Relaxed structures from a DFT study of Ni on Mo's site at the 1/2⟨111⟩ 71° mixed dislocation in Mo (Im-3m)

They can include metastable forms and reference structures, such as a clean host or a free molecule. Learned potentials proposed many of the starting structures, and made any amorphous part.

The defect in the dipole's cell (Mo608Ni), relaxed in PBEsol with the first 414 atoms held:
609
Lattice="37.2058 0 -0.4518 1.2365 31.0146 0.4354 0 0 8.1315" pbc="T T T"
Mo 25.064 1.937 -0.149
Mo 32.927 1.933 -0.083
Mo 28.993 4.07 -0.117
Mo 36.82 4.25 -0.085
Mo 21.181 4.267 -0.144
Mo 25.13 6.333 -0.12
Mo 32.86 6.316 -0.112
Mo 17.371 6.608 -0.111
Mo 28.992 8.49 -0.117
Mo 36.648 8.634 -0.127
Mo 21.357 8.67 -0.1
Mo 13.905 9.036 0.001
Mo 17.725 11.089 -0.047
Mo 14.124 13.567 0.037
Mo 17.855 15.637 0.018
Mo 10.41 11.468 0.111
Mo 10.399 15.875 0.106
Mo 6.924 9.01 0.228
Mo 6.688 13.537 0.182
Mo 22.271 30.952 0.219
Mo 3.434 6.584 0.337
Mo 3.089 11.046 0.273
Mo 30.23 30.675 0.32
Mo 3.693 2.279 0.429
Mo 7.634 4.643 0.438
Mo 38.205 30.953 0.424
Mo 7.77 0.3 0.521
Mo 15.705 0.194 0.643
Mo 11.747 2.535 0.604
Mo 19.779 2.158 0.719
Mo 15.888 4.507 0.737
Mo 11.963 6.821 0.708
Mo 27.685 1.873 0.775
Mo 35.569 2.031 0.842
Mo 31.592 4.093 0.797
Mo 23.794 4.17 0.767
Mo 27.705 6.286 0.785
Mo 35.445 6.386 0.794
Mo 19.969 6.503 0.786
Mo 31.546 8.502 0.784
Mo 23.896 8.584 0.795
Mo 16.336 8.886 0.841
Mo 20.198 10.967 0.831
Mo 16.582 13.432 0.902
Mo 5.072 28.987 0.946
Mo 9.275 9.206 1.041
Mo 12.848 11.391 0.952
Mo 9.16 13.642 1.036
Mo 12.898 15.846 0.98
Mo 16.654 17.957 0.961
Mo 9.136 18.08 1.014
Mo 5.331 20.204 1.024
Mo 12.914 20.298 0.997
Mo 16.745 22.435 0.993
Mo 9.094 22.517 1.004
Mo 5.196 24.632 0.994
Mo 12.935 24.733 1.003
Mo 1.182 26.657 0.961
Mo 16.847 26.849 1.021
Mo 9.049 26.926 0.991
Mo 12.955 29.146 1.013
Mo 5.542 11.198 1.137
Mo 5.418 15.718 1.07
Mo 20.862 28.861 1.069
Mo 24.936 30.825 1.146
Mo 6.079 6.699 1.244
Mo 1.978 8.735 1.219
Mo 2.253 4.361 1.279
Mo 32.871 30.719 1.268
Mo 2.436 0.066 1.365
Mo 6.379 2.417 1.367
Mo 36.948 28.74 1.36
Mo 10.411 0.344 1.469
Mo 10.405 4.759 1.465
Mo 18.37 0.067 1.57
Mo 22.428 2.039 1.639
Mo 14.434 2.425 1.569
Mo 30.302 1.872 1.702
Mo 26.396 4.1 1.68
Mo 34.199 4.157 1.712
Mo 18.549 4.379 1.656
Mo 30.28 6.28 1.691
Mo 22.553 6.41 1.687
Mo 14.726 6.717 1.691
Mo 26.442 8.519 1.693
Mo 34.1 8.553 1.686
Mo 18.83 8.77 1.719
Mo 22.694 10.862 1.719
Mo 15.277 11.234 1.798
Mo 19.039 13.299 1.776
Mo 19.135 17.845 1.843
Mo 11.562 9.219 1.891
Mo 11.65 13.653 1.893
Mo 7.902 15.827 1.942
Mo 15.384 15.757 1.855
Mo 11.649 18.09 1.903
Mo 15.437 20.244 1.889
Mo 7.852 20.278 1.916
Mo 19.283 22.349 1.888
Mo 3.993 22.384 1.915
Mo 11.648 22.529 1.905
Mo 7.78 24.703 1.9
Mo 15.511 24.686 1.909
Mo 3.821 26.769 1.873
Mo 19.46 26.752 1.932
Mo 11.648 26.949 1.905
Mo 7.714 29.086 1.871
Mo 15.577 29.082 1.937
Mo 7.973 11.368 1.982
Mo 4.231 13.387 2.03
Mo 4.138 17.908 1.959
Mo 23.527 28.731 1.992
Mo 0.83 6.478 2.149
Mo 4.482 8.855 2.097
Mo 0.609 10.919 2.105
Mo 27.591 30.718 2.084
Mo 1.02 2.149 2.216
Mo 4.919 4.491 2.198
Mo 8.834 6.815 2.218
Mo 35.532 30.827 2.206
Mo 5.109 0.192 2.293
Mo 9.07 2.532 2.331
Mo 13.05 0.301 2.416
Mo 17.114 2.289 2.507
Mo 13.177 4.653 2.495
Mo 25.064 1.937 2.562
Mo 32.927 1.933 2.628
Mo 28.993 4.07 2.593
Mo 36.82 4.25 2.625
Mo 21.181 4.267 2.567
Mo 25.13 6.333 2.59
Mo 32.86 6.316 2.599
Mo 17.371 6.608 2.6
Mo 28.992 8.49 2.594
Mo 36.648 8.634 2.584
Mo 21.357 8.67 2.61
Mo 13.905 9.036 2.712
Mo 17.725 11.089 2.663
Mo 14.124 13.567 2.748
Mo 17.855 15.637 2.729
Mo 2.414 28.87 2.735
Mo 10.41 11.467 2.822
Mo 10.399 15.875 2.816
Mo 6.629 18.014 2.839
Mo 14.158 18.044 2.789
Mo 17.947 20.157 2.78
Mo 10.383 20.311 2.812
Mo 6.541 22.465 2.813
Mo 14.199 22.5 2.805
Mo 18.088 24.609 2.811
Mo 10.36 24.739 2.807
Mo 6.441 26.862 2.786
Mo 14.244 26.919 2.819
Mo 10.339 29.147 2.796
Mo 6.924 9.01 2.939
Mo 6.688 13.537 2.893
Mo 18.212 28.98 2.86
Mo 22.271 30.952 2.93
Mo 3.434 6.584 3.047
Mo 3.089 11.046 2.983
Mo 30.23 30.675 3.031
Mo 3.693 2.279 3.139
Mo 7.634 4.643 3.148
Mo 38.205 30.953 3.135
Mo 7.77 0.3 3.232
Mo 11.747 2.535 3.315
Mo 15.705 0.194 3.353
Mo 19.779 2.158 3.43
Mo 15.888 4.507 3.448
Mo 11.963 6.821 3.419
Mo 27.685 1.873 3.485
Mo 31.592 4.093 3.508
Mo 23.794 4.17 3.477
Mo 27.705 6.286 3.495
Mo 35.445 6.386 3.505
Mo 19.969 6.503 3.497
Mo 31.546 8.502 3.495
Mo 23.896 8.584 3.505
Mo 20.198 10.967 3.542
Mo 35.569 2.031 3.553
Mo 16.336 8.886 3.552
Mo 16.582 13.432 3.612
Mo 12.848 11.391 3.662
Mo 9.16 13.642 3.746
Mo 12.898 15.846 3.691
Mo 16.654 17.957 3.672
Mo 9.136 18.08 3.725
Mo 5.331 20.204 3.735
Mo 12.914 20.298 3.707
Mo 16.745 22.435 3.704
Mo 9.094 22.517 3.714
Mo 5.196 24.632 3.704
Mo 12.935 24.733 3.714
Mo 1.182 26.657 3.671
Mo 16.847 26.849 3.732
Mo 9.049 26.926 3.701
Mo 5.072 28.987 3.657
Mo 12.955 29.146 3.724
Mo 9.274 9.205 3.752
Mo 5.542 11.198 3.848
Mo 5.418 15.718 3.78
Mo 20.862 28.861 3.78
Mo 1.978 8.735 3.929
Mo 24.936 30.825 3.857
Mo 2.253 4.361 3.99
Mo 6.079 6.699 3.954
Mo 32.871 30.719 3.978
Mo 2.436 0.066 4.075
Mo 6.379 2.417 4.078
Mo 36.948 28.74 4.071
Mo 10.411 0.344 4.179
Mo 10.405 4.759 4.176
Mo 18.37 0.067 4.28
Mo 22.428 2.039 4.349
Mo 14.434 2.425 4.279
Mo 30.302 1.872 4.413
Mo 26.396 4.1 4.39
Mo 34.199 4.157 4.423
Mo 18.549 4.379 4.367
Mo 30.28 6.28 4.402
Mo 22.553 6.41 4.398
Mo 14.726 6.717 4.402
Mo 26.442 8.519 4.404
Mo 34.1 8.553 4.396
Mo 18.83 8.77 4.429
Mo 22.694 10.862 4.429
Mo 15.277 11.234 4.509
Mo 19.039 13.299 4.487
Mo 11.562 9.219 4.602
Mo 11.65 13.653 4.603
Mo 15.384 15.757 4.565
Mo 19.135 17.845 4.553
Mo 11.649 18.09 4.613
Mo 15.437 20.244 4.6
Mo 7.852 20.278 4.627
Mo 19.283 22.349 4.599
Mo 3.993 22.384 4.626
Mo 11.648 22.529 4.616
Mo 7.78 24.703 4.61
Mo 15.511 24.686 4.619
Mo 3.821 26.769 4.584
Mo 19.46 26.752 4.642
Mo 11.648 26.949 4.616
Mo 7.714 29.086 4.581
Mo 15.577 29.082 4.647
Mo 7.973 11.368 4.693
Mo 4.231 13.387 4.741
Mo 7.902 15.827 4.653
Mo 4.138 17.908 4.669
Mo 23.527 28.731 4.703
Mo 4.482 8.855 4.808
Mo 0.609 10.919 4.816
Mo 27.591 30.718 4.794
Mo 1.02 2.149 4.926
Mo 4.919 4.491 4.909
Mo 0.83 6.478 4.86
Mo 8.834 6.815 4.928
Mo 35.532 30.827 4.917
Mo 5.109 0.192 5.004
Mo 9.07 2.532 5.041
Mo 13.05 0.301 5.126
Mo 17.114 2.289 5.218
Mo 13.177 4.653 5.205
Mo 25.064 1.937 5.272
Mo 32.927 1.933 5.338
Mo 28.993 4.07 5.304
Mo 36.82 4.25 5.336
Mo 21.181 4.267 5.277
Mo 25.13 6.333 5.301
Mo 32.86 6.316 5.309
Mo 17.371 6.608 5.31
Mo 28.992 8.49 5.304
Mo 36.648 8.634 5.294
Mo 21.357 8.67 5.321
Mo 13.905 9.036 5.422
Mo 17.725 11.089 5.374
Mo 17.855 15.637 5.439
Mo 2.414 28.87 5.445
Mo 10.41 11.467 5.532
Mo 14.124 13.567 5.459
Mo 10.399 15.875 5.527
Mo 14.158 18.044 5.5
Mo 17.947 20.157 5.49
Mo 10.383 20.311 5.522
Mo 6.541 22.465 5.524
Mo 14.199 22.5 5.516
Mo 18.088 24.609 5.522
Mo 10.36 24.739 5.518
Mo 6.441 26.862 5.497
Mo 14.244 26.919 5.529
Mo 10.339 29.147 5.507
Mo 6.924 9.01 5.649
Mo 6.688 13.537 5.603
Mo 6.629 18.014 5.55
Mo 18.212 28.98 5.57
Mo 22.271 30.952 5.64
Mo 3.089 11.046 5.694
Mo 30.23 30.675 5.741
Mo 3.693 2.279 5.85
Mo 3.434 6.584 5.758
Mo 38.205 30.953 5.845
Mo 7.77 0.3 5.942
Mo 7.634 4.642 5.859
Mo 11.747 2.535 6.025
Mo 15.705 0.194 6.064
Mo 19.779 2.158 6.14
Mo 11.963 6.821 6.129
Mo 27.685 1.873 6.196
Mo 31.592 4.093 6.218
Mo 23.794 4.17 6.188
Mo 15.888 4.507 6.158
Mo 27.705 6.286 6.206
Mo 35.445 6.386 6.215
Mo 19.969 6.503 6.207
Mo 31.546 8.502 6.205
Mo 23.896 8.584 6.216
Mo 35.569 2.031 6.263
Mo 16.336 8.886 6.262
Mo 20.198 10.967 6.252
Mo 16.582 13.432 6.323
Mo 12.848 11.39 6.373
Mo 12.898 15.846 6.401
Mo 16.654 17.957 6.382
Mo 9.136 18.08 6.435
Mo 5.331 20.204 6.445
Mo 12.914 20.298 6.418
Mo 16.745 22.435 6.415
Mo 9.094 22.517 6.425
Mo 5.196 24.632 6.415
Mo 12.935 24.733 6.424
Mo 1.182 26.657 6.382
Mo 16.847 26.849 6.442
Mo 9.049 26.926 6.412
Mo 5.072 28.987 6.367
Mo 12.955 29.146 6.434
Mo 9.274 9.206 6.463
Mo 9.16 13.642 6.457
Mo 5.418 15.718 6.491
Mo 20.862 28.861 6.49
Mo 1.978 8.735 6.64
Mo 5.542 11.198 6.558
Mo 24.936 30.826 6.567
Mo 2.253 4.361 6.7
Mo 6.079 6.699 6.665
Mo 32.871 30.719 6.689
Mo 2.436 0.066 6.786
Mo 6.379 2.417 6.789
Mo 36.948 28.74 6.781
Mo 10.411 0.344 6.89
Mo 10.405 4.758 6.887
Mo 18.37 0.067 6.991
Mo 14.434 2.425 6.99
Mo 30.302 1.872 7.124
Mo 22.428 2.039 7.06
Mo 26.396 4.1 7.101
Mo 34.199 4.157 7.134
Mo 18.549 4.379 7.078
Mo 30.28 6.28 7.113
Mo 22.553 6.41 7.109
Mo 14.726 6.717 7.113
Mo 26.442 8.519 7.115
Mo 34.1 8.553 7.107
Mo 18.83 8.77 7.14
Mo 22.694 10.862 7.14
Mo 15.277 11.234 7.22
Mo 19.039 13.299 7.198
Mo 11.562 9.219 7.313
Mo 11.65 13.653 7.314
Mo 15.384 15.757 7.276
Mo 19.135 17.845 7.264
Mo 11.649 18.09 7.324
Mo 15.437 20.244 7.311
Mo 7.852 20.278 7.338
Mo 19.283 22.349 7.31
Mo 3.993 22.384 7.337
Mo 11.648 22.529 7.327
Mo 7.78 24.703 7.321
Mo 15.511 24.686 7.33
Mo 3.821 26.769 7.295
Mo 11.648 26.949 7.327
Mo 7.714 29.086 7.292
Mo 7.973 11.368 7.404
Mo 7.902 15.827 7.364
Mo 4.138 17.908 7.38
Mo 19.46 26.752 7.353
Mo 23.527 28.731 7.413
Mo 15.577 29.082 7.358
Mo 4.482 8.855 7.519
Mo 0.609 10.919 7.527
Mo 4.231 13.387 7.452
Mo 27.591 30.718 7.504
Mo 1.02 2.149 7.637
Mo 4.919 4.491 7.62
Mo 0.83 6.478 7.571
Mo 8.834 6.815 7.639
Mo 35.532 30.827 7.627
Mo 5.109 0.192 7.715
Mo 13.05 0.301 7.837
Mo 9.07 2.532 7.752
Mo 17.114 2.289 7.929
Mo 13.177 4.653 7.916
Mo 14.158 18.044 8.211
Mo 17.947 20.157 8.201
Mo 10.383 20.311 8.233
Mo 6.541 22.465 8.235
Mo 14.199 22.5 8.227
Mo 18.088 24.609 8.233
Mo 10.36 24.739 8.229
Mo 6.441 26.862 8.208
Mo 14.244 26.919 8.24
Mo 2.414 28.87 8.156
Mo 10.339 29.147 8.218
Mo 6.629 18.014 8.261
Mo 18.212 28.98 8.281
Mo 36.501 13.113 -0.171
Mo 32.734 15.198 -0.153
Mo 32.788 10.743 -0.129
Mo 25.204 10.776 -0.1
Mo 28.993 12.934 -0.115
Mo 21.507 13.175 -0.054
Mo 25.263 15.269 -0.067
Mo 28.986 17.354 -0.101
Mo 21.606 17.722 0.011
Mo 25.375 19.786 -0.008
Mo 21.815 22.248 0.07
Mo 25.916 24.298 0.095
Mo 22.093 26.639 0.132
Mo 2.948 15.582 0.201
Mo 26.209 28.593 0.22
Mo 30.236 26.249 0.321
Mo 34.26 28.6 0.421
Mo 34.557 24.316 0.546
Mo 35.218 15.305 0.719
Mo 31.46 17.42 0.724
Mo 35.091 19.823 0.656
Mo 31.357 21.763 0.732
Mo 27.727 10.722 0.792
Mo 35.309 10.816 0.764
Mo 31.504 12.943 0.774
Mo 23.988 13.064 0.828
Mo 27.741 15.168 0.812
Mo 27.842 19.623 0.801
Mo 20.321 15.51 0.894
Mo 24.067 17.589 0.886
Mo 24.313 22.132 0.946
Mo 20.446 20.052 0.957
Mo 1.454 22.283 1.023
Mo 20.673 24.515 1.002
Mo 1.663 17.778 1.083
Mo 28.664 24.193 1.076
Mo 24.755 26.512 1.051
Mo 1.77 13.243 1.159
Mo 28.895 28.48 1.184
Mo 33.002 26.369 1.352
Mo 37.543 19.974 1.519
Mo 37.204 24.434 1.453
Mo 37.687 15.441 1.589
Mo 33.945 17.484 1.609
Mo 33.704 22.013 1.563
Mo 30.257 10.71 1.687
Mo 26.485 12.979 1.712
Mo 34.01 13.008 1.659
Mo 30.241 15.15 1.683
Mo 30.239 19.553 1.673
Mo 22.789 15.385 1.77
Mo 26.525 17.457 1.75
Mo 22.922 19.931 1.834
Mo 26.747 21.981 1.783
Mo 23.272 24.41 1.899
Mo 27.468 26.362 2.005
Mo 31.569 28.483 2.167
Mo 31.797 24.184 2.276
Mo 35.721 26.527 2.301
Mo 36.151 22.161 2.404
Mo 36.502 13.113 2.539
Mo 32.73 15.209 2.549
Mo 36.404 17.636 2.47
Mo 32.657 19.649 2.519
Mo 32.788 10.742 2.582
Mo 25.205 10.778 2.61
Mo 28.992 12.932 2.596
Mo 25.26 15.265 2.643
Mo 28.997 17.371 2.605
Mo 29.085 21.794 2.604
Mo 21.507 13.176 2.656
Mo 21.606 17.721 2.721
Mo 25.386 19.787 2.693
Mo 2.822 20.099 2.846
Mo 21.814 22.249 2.779
Mo 25.919 24.3 2.805
Mo 2.604 24.539 2.802
Mo 22.093 26.639 2.842
Mo 2.948 15.582 2.911
Mo 26.209 28.591 2.93
Mo 30.235 26.25 3.033
Mo 34.26 28.599 3.132
Mo 34.557 24.319 3.258
Mo 35.219 15.303 3.43
Mo 35.077 19.821 3.371
Mo 27.728 10.722 3.503
Mo 35.309 10.817 3.475
Mo 31.505 12.942 3.485
Mo 23.987 13.065 3.539
Mo 27.751 15.19 3.526
Mo 31.476 17.382 3.465
Mo 27.805 19.628 3.545
Mo 31.364 21.807 3.463
Mo 20.322 15.511 3.605
Mo 24.067 17.592 3.597
Mo 20.448 20.052 3.668
Mo 24.313 22.131 3.657
Mo 1.454 22.283 3.734
Mo 20.673 24.514 3.713
Mo 1.661 17.777 3.795
Mo 28.685 24.177 3.797
Mo 24.754 26.512 3.761
Mo 1.769 13.244 3.869
Mo 28.896 28.48 3.896
Mo 33.004 26.373 4.06
Mo 37.546 19.973 4.228
Mo 37.205 24.434 4.163
Mo 37.687 15.44 4.299
Mo 33.945 17.486 4.318
Mo 33.708 22.007 4.276
Mo 30.258 10.71 4.397
Mo 26.484 12.979 4.421
Mo 34.009 13.008 4.368
Mo 30.241 15.15 4.393
Mo 30.224 19.551 4.392
Mo 22.789 15.385 4.48
Mo 26.526 17.454 4.46
Mo 22.925 19.931 4.544
Mo 26.752 21.988 4.497
Mo 23.273 24.41 4.609
Mo 27.469 26.359 4.714
Mo 31.57 28.484 4.879
Mo 31.819 24.2 4.995
Mo 35.721 26.527 5.011
Mo 36.152 22.163 5.115
Mo 36.403 17.634 5.181
Mo 32.788 10.742 5.293
Mo 25.205 10.777 5.321
Mo 28.992 12.934 5.307
Mo 36.501 13.112 5.25
Mo 32.741 15.188 5.263
Mo 29.012 17.409 5.346
Mo 32.62 19.644 5.265
Mo 29.091 21.747 5.335
Mo 21.506 13.175 5.367
Mo 25.261 15.267 5.355
Mo 21.605 17.722 5.432
Mo 25.372 19.788 5.408
Mo 21.814 22.249 5.49
Mo 25.919 24.298 5.517
Mo 2.604 24.54 5.513
Mo 2.949 15.582 5.622
Mo 2.823 20.1 5.557
Mo 22.092 26.639 5.553
Mo 26.209 28.593 5.641
Mo 30.235 26.249 5.745
Mo 34.26 28.6 5.843
Mo 34.56 24.316 5.969
Mo 35.216 15.307 6.141
Mo 35.088 19.82 6.072
Mo 27.727 10.723 6.214
Mo 35.309 10.816 6.185
Mo 31.503 12.944 6.196
Mo 23.988 13.065 6.249
Mo 27.747 15.178 6.228
Mo 31.486 17.365 6.171
Mo 31.368 21.797 6.185
Mo 20.322 15.51 6.315
Mo 24.068 17.59 6.307
Mo 27.789 19.624 6.256
Mo 20.446 20.052 6.378
Mo 24.315 22.132 6.367
Mo 1.453 22.283 6.444
Mo 20.673 24.514 6.423
Mo 1.661 17.777 6.504
Mo 28.678 24.175 6.499
Mo 24.755 26.512 6.471
Mo 1.77 13.243 6.579
Mo 28.895 28.479 6.605
Mo 33.005 26.373 6.774
Mo 37.545 19.973 6.94
Mo 37.205 24.434 6.874
Mo 37.689 15.439 7.01
Mo 33.941 17.489 7.03
Mo 33.704 22.003 6.981
Mo 30.257 10.71 7.108
Mo 26.484 12.978 7.131
Mo 34.011 13.008 7.08
Mo 30.241 15.151 7.104
Ni 30.231 19.473 7.099
Mo 22.788 15.384 7.191
Mo 26.529 17.459 7.17
Mo 26.752 21.978 7.21
Mo 22.923 19.931 7.254
Mo 23.272 24.41 7.32
Mo 27.466 26.362 7.423
Mo 31.57 28.482 7.589
Mo 31.804 24.183 7.705
Mo 35.721 26.527 7.723
Mo 36.15 22.162 7.825
Mo 36.402 17.635 7.892
Mo 32.672 19.646 7.941
Mo 29.08 21.782 8.012
Mo 2.604 24.54 8.224
Mo 2.823 20.1 8.268
